Relaxed structures: P42/mnm TaO2(100) on Fm-3m TiN(100)

3 cells of TaO2(100) on 5 of TiN(100), with [001] along [011]; the film is strained by +4.9% and +0.8% in the plane and −4.8% along its normal. The learned potential PET-MAD placed the film on the substrate, for up to three pairs of terminations. DFT then relaxed up to 6 Å on each side of the interface, with the rest of the substrate held and the rest of the film rigid, and the same atoms of each slab alone.

The interface (30 N, 30 O, 15 Ta and 30 Ti atoms), relaxed in r2SCAN+rVV10:
105
Lattice="2.9929 0 0 0 14.9645 0 0 0 38.4" pbc="T T F"
N 0.001 0 7.497
N 0.001 2.993 7.497
N 0.001 5.985 7.497
N 0.001 8.978 7.497
N 0.001 11.971 7.497
Ti 1.496 1.494 7.679
Ti 1.496 4.487 7.679
Ti 1.496 7.48 7.679
Ti 1.496 10.473 7.679
Ti 1.496 13.466 7.679
N 1.496 1.495 9.66
Ti 2.991 2.991 9.68
N 1.496 4.488 9.66
Ti 2.991 5.984 9.68
N 1.496 7.48 9.66
Ti 2.991 8.977 9.68
N 1.496 10.473 9.66
Ti 2.991 11.969 9.68
N 1.496 13.466 9.66
Ti 2.991 14.962 9.68
N 2.992 -0.001 11.79
Ti 1.494 1.496 11.76
N 2.992 2.992 11.79
Ti 1.494 4.489 11.76
N 2.992 5.984 11.79
Ti 1.494 7.482 11.76
N 2.992 8.977 11.79
Ti 1.494 10.475 11.76
N 2.992 11.97 11.79
Ti 1.494 13.468 11.76
N 1.495 10.471 13.837
Ti 2.991 0.023 13.897
N 1.495 1.505 13.85
Ti 2.991 3.004 13.914
N 1.495 4.508 13.903
Ti 2.991 6.002 13.918
N 1.495 7.47 13.918
Ti 2.991 8.968 13.909
Ti 2.991 11.971 13.874
N 1.495 13.474 13.87
Ti 1.495 1.506 15.941
Ti 1.495 10.505 15.913
N 2.991 0.011 15.982
N 2.991 3.011 15.964
Ti 1.495 4.533 16.039
N 2.991 8.966 15.966
N 2.991 11.987 15.969
Ti 1.495 13.463 16.001
N 2.991 5.985 16.136
Ti 1.495 7.423 16.098
Ti 2.991 2.918 17.952
Ti 2.991 9.047 18.019
N 1.495 10.487 17.987
Ti 2.991 11.904 18.003
Ti 2.991 0.091 18.061
N 1.495 13.444 18.085
N 1.495 1.514 18.156
N 1.495 4.397 18.251
N 1.495 7.477 18.332
Ti 2.991 5.975 18.371
O 2.991 9.243 19.925
O 2.991 14.677 19.965
Ta 1.495 13.291 20.194
Ta 1.495 3.617 20.324
O 2.991 5.178 20.375
Ta 1.495 7.981 20.465
O 2.991 2.323 21.235
O 2.991 12.278 21.323
O 2.991 7.595 21.743
O 1.495 9.785 21.84
O 1.495 14.677 21.903
O 1.495 4.409 22.186
Ta 2.991 0.857 22.534
Ta 2.991 5.767 22.511
Ta 2.992 10.796 22.616
O 1.495 1.776 23.651
O 1.495 6.708 23.722
O 1.495 11.754 23.695
O 2.991 9.33 24.081
O 2.991 14.298 24.076
O 2.991 4.339 24.181
Ta 1.495 3.285 25.007
Ta 1.495 8.273 25.007
Ta 1.495 13.261 25.007
O 2.991 2.301 26.042
O 2.991 7.289 26.042
O 2.991 12.277 26.042
O 1.495 4.741 26.389
O 1.495 9.729 26.389
O 1.495 14.717 26.389
Ta 2.99 0.826 27.365
Ta 2.99 5.814 27.365
Ta 2.99 10.802 27.365
O 1.492 1.88 28.427
O 1.492 6.868 28.427
O 1.492 11.856 28.427
O 2.987 4.499 28.921
O 2.987 9.487 28.921
O 2.987 14.476 28.921
Ta 1.492 3.307 29.686
Ta 1.492 8.296 29.686
Ta 1.492 13.284 29.686
O 2.989 2.913 30.866
O 2.989 7.902 30.866
O 2.989 12.89 30.866

The strained slab of P42/mnm TaO2(100) alone (30 O and 15 Ta atoms), relaxed in r2SCAN+rVV10:
45
Lattice="2.9929 0 0 0 14.9645 0 0 0 25.6" pbc="T T F"
O 0.003 3.922 6.901
O 0.003 8.91 6.901
O 0.003 13.898 6.901
Ta 1.499 3.515 8.05
Ta 1.499 8.503 8.05
Ta 1.499 13.491 8.05
O 0.003 2.316 8.82
O 0.003 7.304 8.82
O 0.003 12.292 8.82
O 1.498 4.917 9.31
O 1.498 9.905 9.31
O 1.498 14.893 9.31
Ta 0.003 1.017 10.425
Ta 0.003 6.005 10.425
Ta 0.003 10.994 10.425
O 1.499 2.097 11.37
O 1.499 7.085 11.37
O 1.499 12.073 11.37
O 0.002 4.555 11.763
O 0.002 9.543 11.763
O 0.002 14.531 11.763
Ta 1.499 3.534 12.795
Ta 1.499 8.523 12.795
Ta 1.499 13.511 12.795
O 0.002 2.55 13.831
O 0.002 7.538 13.831
O 0.002 12.527 13.831
O 1.499 0.002 14.178
O 1.499 4.991 14.178
O 1.499 9.979 14.178
Ta 0.001 1.075 15.153
Ta 0.001 6.064 15.153
Ta 0.001 11.052 15.153
O 1.496 2.129 16.216
O 1.496 7.118 16.216
O 1.496 12.106 16.216
O 2.99 4.749 16.709
O 2.99 9.737 16.709
O 2.99 14.726 16.709
Ta 1.496 3.557 17.475
Ta 1.496 8.545 17.475
Ta 1.496 13.534 17.475
O 0 3.163 18.655
O 0 8.151 18.655
O 0 13.139 18.655
